Relaxed structures from a DFT study of interstitial H in amorphous In-Zn oxide (In:Zn = 2:1)

They can include metastable forms and reference structures, such as a clean host or a free molecule. Learned potentials proposed many of the starting structures, and made any amorphous part.

A periodic cell (HIn48O96Zn24, charge -1), relaxed in r2SCAN:
169
Lattice="13.0295 0 0 0 13.0295 0 0 0 13.0295" pbc="T T T"
In 8.953 6.295 0.151
O 0.258 11.809 0.233
O 0.229 2.353 0.287
O 9.463 2.727 0.323
O 10.945 5.39 0.291
O 6.876 6.328 0.611
O 0.351 6.766 0.551
In 2.24 2.328 0.722
Zn 1.722 5.364 0.726
O 10.105 7.935 0.823
In 7.797 1.597 0.935
O 3.173 6.722 0.904
O 7.99 9.666 0.863
O 4.319 1.968 1.004
Zn 2.042 11.817 0.97
O 5.282 10.267 1.233
Zn 4.809 0.054 1.332
In 6.397 8.339 1.317
In 11.963 10.47 1.265
In 12.626 0.555 1.389
In 1.683 8.354 1.357
O 6.803 12.726 1.545
In 10.784 3.714 1.587
In 6.95 4.533 1.652
O 1.72 0.603 1.836
In 11.687 6.854 1.788
O 2.356 4.058 1.975
O 8.942 5.055 2.194
O 12.742 8.786 2.269
O 2.262 10.31 2.258
Zn 9.258 8.971 2.397
O 11.619 2.009 2.496
O 6.657 2.565 2.478
O 10.131 10.723 2.471
Zn 4.68 2.888 2.667
O 11.92 4.995 2.844
In 3.817 6.397 2.836
O 12.584 11.809 2.824
O 8.841 0.873 2.864
O 5.292 4.843 2.902
O 7.793 7.893 3.106
O 4.996 8.128 3.096
In 4.285 10.404 3.051
In 8.202 11.937 3.071
O 4.278 12.534 3.085
O 1.968 7.308 3.341
O 10.533 7.627 3.498
Zn 2.668 0.466 3.556
Zn 1.151 11.021 3.794
Zn 2.25 3.854 3.886
O 3.363 2.29 3.98
In 9.027 6.216 3.975
In 10.415 1.638 4.111
Zn 11.102 11.428 4.06
H 6.99 10.567 4.219
In 7.274 1.787 4.328
In 12.233 8.547 4.351
O 6.092 10.288 4.498
O 8.885 3.017 4.617
In 6.421 8.159 4.728
In 12.113 4.625 4.848
O 3.526 5.446 4.755
O 1.376 12.724 4.798
O 3.548 10.712 5.01
In 5.52 4.901 5.094
O 7.2 6.149 5.146
O 11.14 13.016 5.122
In 1.698 6.47 5.237
O 0.827 9.599 5.187
O 7.083 12.916 5.152
O 5.849 2.902 5.449
O 1.175 4.37 5.402
O 12.648 6.743 5.362
O 11.514 2.786 5.549
O 11.109 9.976 5.492
Zn 5.293 11.898 5.536
O 10.229 5.462 5.626
Zn 12.937 0.707 5.688
Zn 4.134 1.951 5.703
In 2.98 9.213 6.221
Zn 9.362 9.671 6.246
O 4.074 0.166 6.332
O 7.827 8.562 6.312
Zn 2.481 12.162 6.277
In 9.577 3.485 6.515
O 4.965 8.313 6.598
O 1.02 1.746 6.873
O 2.326 7.394 7.013
In 12.873 10.285 7.064
Zn 10.638 12.653 7.074
O 9.35 1.125 7.205
O 5.482 5.434 7.196
In 11.338 6.674 7.151
O 7.806 4.179 7.349
In 7.609 12.831 7.274
In 1.927 3.569 7.363
In 7.596 6.24 7.367
Zn 6.442 9.475 7.372
O 1.975 10.618 7.405
O 5.907 11.346 7.421
O 9.22 11.254 7.357
O 12.559 12.35 7.355
O 3.87 2.747 7.52
In 5.965 3.35 7.801
O 12.883 5.411 7.868
O 12.209 8.477 7.862
O 6.313 1.3 8.015
O 9.476 6.89 8.001
In 4.183 6.769 8.068
Zn 4.306 0.778 8.217
O 10.35 3.787 8.382
O 2.727 5.25 8.643
Zn 1.187 6.629 8.582
In 0.626 0.737 8.674
Zn 10.032 1.851 8.852
O 2.573 12.975 8.916
In 12.239 3.829 9.074
O 7.089 9.588 9.212
Zn 2.063 11.01 9.303
O 11.919 1.673 9.396
O 1.216 3.08 9.354
O 7.637 12.422 9.444
O 7.03 6.477 9.539
In 9.05 10.798 9.489
In 5.662 11.326 9.587
O 0.217 10.558 9.752
O 6.064 3.218 9.943
O 4.32 7.709 9.895
In 12.23 8.704 10.032
O 10.659 12.17 9.968
In 9.327 6.934 10.05
O 1.077 7.682 10.129
O 10.089 9.077 10.073
O 4.956 0.259 10.153
In 6.88 1.287 10.19
O 3.613 10.494 10.275
O 8.984 1.966 10.449
In 2.704 4.153 10.492
O 11.412 6.766 10.507
In 6.344 8.277 10.655
Zn 2.676 8.556 10.661
O 0.835 0.306 10.884
In 3.026 0.285 11.031
In 6.7 4.854 11.002
O 11.661 3.808 11.127
O 8.769 5.161 11.347
In 12.354 11.733 11.28
In 9.517 0.153 11.438
In 12.542 1.895 11.461
Zn 9.695 3.468 11.529
O 4.517 4.906 11.53
O 6.004 10.559 11.499
O 3.132 2.357 11.657
O 8.258 7.815 11.662
O 8.86 11.195 11.776
O 1.391 4.86 11.906
In 12.5 5.685 11.871
O 7.488 0.518 12.165
In 9.594 9.329 12.293
O 11.629 9.913 12.286
Zn 4.87 2.997 12.402
Zn 4.294 6.57 12.39
In 4.159 10.19 12.448
O 11.325 0.416 12.464
O 5.268 8.177 12.464
O 2.359 9.164 12.545
O 6.678 3.483 12.824
O 3.573 12.295 12.848
In 7.134 11.396 12.987

A periodic cell (HIn48O96Zn24, charge -1), relaxed in HSE06:
169
Lattice="13.0295 0 0 0 13.0295 0 0 0 13.0295" pbc="T T T"
In 8.951 6.312 0.136
O 0.253 11.824 0.222
O 0.252 2.325 0.259
O 10.922 5.381 0.302
O 9.405 2.765 0.366
O 0.341 6.75 0.562
In 2.24 2.316 0.727
Zn 1.72 5.355 0.726
O 6.921 6.353 0.671
O 10.108 7.925 0.807
O 7.983 9.641 0.839
O 3.185 6.694 0.917
In 7.825 1.545 0.983
O 4.315 1.975 0.995
Zn 2.035 11.822 0.979
Zn 4.809 0.051 1.313
In 6.399 8.341 1.327
O 5.255 10.221 1.251
In 12.005 10.46 1.256
In 12.625 0.563 1.374
In 1.696 8.329 1.363
O 6.796 12.705 1.532
In 10.731 3.737 1.624
In 6.971 4.525 1.646
O 1.709 0.611 1.834
In 11.68 6.853 1.781
O 2.337 4.035 1.971
O 8.936 5.051 2.241
O 2.265 10.293 2.248
O 12.765 8.772 2.263
Zn 9.266 8.989 2.378
O 10.21 10.691 2.393
O 11.575 2.004 2.454
O 6.673 2.556 2.47
Zn 4.694 2.888 2.659
O 11.913 4.998 2.843
In 3.851 6.395 2.836
O 12.61 11.825 2.803
O 8.828 0.843 2.884
O 5.317 4.836 2.902
O 4.244 12.517 3.05
O 7.821 7.917 3.139
O 5.032 8.1 3.118
In 4.276 10.408 3.062
In 8.211 11.889 3.11
O 2.001 7.291 3.335
Zn 2.664 0.477 3.547
O 10.554 7.612 3.485
Zn 1.155 11.009 3.785
Zn 2.276 3.853 3.892
O 3.382 2.287 3.984
In 9.024 6.25 3.98
Zn 11.101 11.438 4.007
In 10.421 1.633 4.096
H 6.92 10.582 4.212
In 7.277 1.779 4.329
In 12.227 8.545 4.335
O 6.042 10.289 4.522
O 8.891 2.977 4.627
O 3.545 5.44 4.74
In 6.448 8.181 4.74
In 12.116 4.652 4.842
O 1.384 12.717 4.792
O 3.515 10.682 5.011
In 5.536 4.91 5.095
O 11.151 13.022 5.099
O 7.201 6.168 5.17
In 1.71 6.467 5.217
O 0.804 9.594 5.173
O 7.028 12.977 5.234
O 5.86 2.918 5.435
O 1.185 4.38 5.411
O 12.662 6.749 5.358
O 11.103 9.987 5.447
O 11.507 2.82 5.504
O 10.229 5.484 5.618
Zn 5.306 11.896 5.585
Zn 12.953 0.678 5.686
Zn 4.174 1.931 5.699
Zn 9.338 9.745 6.186
O 4.057 0.153 6.344
O 7.829 8.603 6.309
In 3.015 9.206 6.261
Zn 2.486 12.126 6.253
In 9.593 3.487 6.495
O 4.969 8.313 6.639
O 0.983 1.75 6.898
O 2.349 7.378 6.978
In 12.868 10.277 7.012
Zn 10.63 12.651 7.043
In 11.327 6.69 7.141
O 9.355 1.12 7.217
O 5.49 5.421 7.201
O 7.81 4.155 7.325
O 12.554 12.327 7.35
In 7.609 12.851 7.304
In 1.939 3.543 7.364
In 7.602 6.199 7.388
Zn 6.454 9.48 7.402
O 1.962 10.595 7.402
O 9.208 11.27 7.373
O 3.877 2.745 7.504
O 5.904 11.349 7.469
In 5.975 3.336 7.797
O 12.159 8.51 7.836
O 12.835 5.44 7.898
O 6.306 1.301 8.043
O 9.472 6.849 8.018
In 4.191 6.75 8.07
Zn 4.301 0.772 8.224
O 10.368 3.768 8.35
O 2.729 5.24 8.627
Zn 1.198 6.614 8.559
In 0.608 0.716 8.676
Zn 10.031 1.86 8.859
O 2.559 12.981 8.936
In 12.235 3.826 9.071
O 1.211 3.114 9.341
O 7.08 9.598 9.251
Zn 2.056 11.015 9.301
O 11.929 1.677 9.397
O 7.028 6.463 9.541
In 9.054 10.805 9.495
O 7.638 12.428 9.466
In 5.665 11.333 9.62
O 0.219 10.564 9.794
O 6.097 3.219 9.931
O 4.332 7.688 9.884
In 12.237 8.716 10.003
O 10.654 12.167 9.988
In 9.35 6.945 10.057
O 1.09 7.732 10.053
O 10.096 9.09 10.065
O 4.949 0.262 10.166
In 6.879 1.286 10.209
O 3.61 10.475 10.273
O 8.988 1.961 10.459
In 2.678 4.169 10.494
O 11.42 6.804 10.555
In 6.35 8.255 10.648
Zn 2.686 8.571 10.638
O 0.825 0.311 10.876
In 3.015 0.302 11.035
In 6.701 4.849 10.991
O 11.655 3.804 11.12
O 8.765 5.171 11.346
In 12.344 11.735 11.288
In 9.511 0.147 11.436
In 12.53 1.887 11.455
O 4.493 4.92 11.494
O 5.984 10.599 11.532
Zn 9.675 3.465 11.556
O 8.277 7.819 11.642
O 3.113 2.369 11.654
O 8.858 11.192 11.781
O 1.373 4.897 11.889
In 12.472 5.67 11.89
O 7.512 0.537 12.181
In 9.605 9.332 12.289
O 11.62 9.929 12.293
Zn 4.845 3.033 12.406
Zn 4.271 6.585 12.372
O 5.299 8.162 12.45
O 11.309 0.434 12.459
In 4.16 10.184 12.457
O 2.399 9.112 12.557
O 6.641 3.56 12.809
O 3.552 12.287 12.831
In 7.152 11.385 12.997

A periodic cell (In48O96Zn24), relaxed in r2SCAN:
168
Lattice="13.0295 0 0 0 13.0295 0 0 0 13.0295" pbc="T T T"
O 0.416 11.793 0.132
In 9.027 6.331 0.194
O 0.181 2.311 0.274
O 10.978 5.412 0.344
O 9.428 2.721 0.41
O 6.953 6.286 0.583
O 0.402 6.76 0.575
Zn 1.78 5.337 0.719
In 2.168 2.284 0.79
O 3.261 6.663 0.869
O 10.214 8.02 0.877
O 4.263 1.964 1.036
O 8.133 9.746 1
In 12.329 10.309 1.041
In 7.908 1.43 1.076
Zn 2.128 11.858 1.063
O 5.381 10.238 1.151
Zn 4.803 0.073 1.301
In 12.47 0.499 1.287
In 6.508 8.309 1.269
In 1.81 8.279 1.379
In 7.016 4.475 1.61
O 6.747 12.651 1.62
In 10.771 3.738 1.651
In 11.753 6.854 1.845
O 1.565 0.569 1.898
O 2.345 4.028 1.997
O 8.983 5.049 2.223
O 12.837 8.779 2.318
O 2.31 10.26 2.264
O 11.638 11.791 2.276
O 11.555 1.985 2.468
O 6.697 2.515 2.461
Zn 9.311 9.022 2.516
Zn 4.71 2.874 2.685
In 3.931 6.38 2.811
O 5.373 4.806 2.904
O 11.95 4.996 2.888
O 8.762 0.665 3.029
O 7.865 7.782 3.001
In 4.432 10.36 2.986
O 4.142 12.472 2.973
O 5.103 8.125 3.065
O 2.054 7.242 3.298
In 7.666 11.866 3.425
O 10.591 7.671 3.546
Zn 2.603 0.449 3.574
O 9.234 10.542 3.849
Zn 2.335 3.875 3.918
O 3.375 2.246 3.986
In 9.078 6.21 3.998
Zn 11.012 11.418 4.035
In 10.427 1.561 4.106
Zn 1.72 10.743 4.111
O 6.245 10.489 4.206
In 7.321 1.857 4.364
In 12.324 8.548 4.408
O 8.979 3.032 4.558
In 6.617 8.377 4.595
O 3.594 5.463 4.746
O 1.342 12.552 4.759
In 12.198 4.608 4.887
O 3.61 10.528 4.933
In 5.598 4.972 5.108
O 11.205 12.987 5.121
O 7.242 6.259 5.177
O 7.019 12.986 5.192
In 1.786 6.538 5.253
O 1.011 9.365 5.31
O 5.866 2.943 5.42
O 12.719 6.708 5.364
O 1.265 4.377 5.454
O 11.346 10.041 5.528
O 11.593 2.745 5.551
O 10.288 5.454 5.626
Zn 5.253 11.74 5.562
Zn 12.944 0.671 5.669
Zn 4.218 1.9 5.681
Zn 9.358 9.939 5.837
O 7.911 8.711 6.201
O 4.107 0.107 6.303
In 3.108 9.252 6.429
In 9.647 3.474 6.485
Zn 2.318 12.518 6.491
O 1.263 1.539 6.783
O 5.005 8.351 6.822
In 11.341 6.702 7.142
O 2.4 7.372 7.08
In 12.933 10.276 7.107
Zn 10.687 12.662 7.107
O 9.382 1.143 7.182
O 7.825 4.149 7.22
O 5.522 5.428 7.232
In 2.002 3.512 7.33
O 9.234 11.291 7.28
In 7.642 12.833 7.288
In 7.621 6.205 7.374
Zn 6.565 9.453 7.381
O 2.019 10.74 7.386
O 5.965 11.328 7.428
O 12.605 12.371 7.386
O 3.935 2.703 7.506
In 6.011 3.338 7.798
O 12.857 5.416 7.878
O 12.283 8.44 7.88
O 6.35 1.284 8.032
O 9.475 6.865 8.014
Zn 4.379 0.752 8.207
In 4.222 6.731 8.159
O 10.322 3.804 8.386
Zn 1.199 6.606 8.565
In 0.64 0.783 8.682
O 2.743 5.196 8.652
Zn 9.997 1.889 8.853
O 2.619 12.999 8.91
In 12.211 3.865 9.089
O 7.157 9.57 9.227
O 1.2 3.038 9.269
Zn 2.125 11.026 9.305
O 11.902 1.691 9.365
In 9.094 10.729 9.401
O 7.705 12.42 9.477
O 7.073 6.468 9.58
In 5.731 11.315 9.594
O 0.276 10.527 9.683
O 6.154 3.227 9.919
O 10.687 12.111 9.89
O 4.332 7.587 10.045
In 12.264 8.67 10.041
In 9.346 6.897 10.072
O 1.096 7.63 10.146
O 10.117 9.035 10.059
O 4.997 0.237 10.176
In 6.894 1.286 10.242
O 3.667 10.426 10.238
O 8.995 1.941 10.482
In 2.69 4.115 10.488
O 11.425 6.743 10.543
In 6.405 8.271 10.679
Zn 2.672 8.531 10.672
O 0.847 0.324 10.837
In 3.05 0.3 11.036
O 11.641 3.804 11.143
In 6.713 4.843 11.061
In 12.408 11.738 11.177
In 9.514 0.073 11.356
In 12.534 1.899 11.431
O 8.799 5.154 11.398
O 4.494 4.866 11.513
O 6.061 10.543 11.498
Zn 9.67 3.435 11.599
O 3.099 2.341 11.678
O 8.319 7.829 11.721
O 8.894 11.14 11.765
O 1.378 4.806 11.914
In 12.515 5.672 11.904
O 11.751 9.846 12.138
O 7.548 0.46 12.248
Zn 4.278 6.605 12.248
In 9.682 9.326 12.287
O 11.339 0.362 12.365
In 4.199 10.179 12.418
Zn 4.816 3.022 12.46
O 5.342 8.155 12.479
O 2.413 9.129 12.559
O 6.641 3.478 12.796
O 3.599 12.284 12.829
In 7.183 11.365 13.022
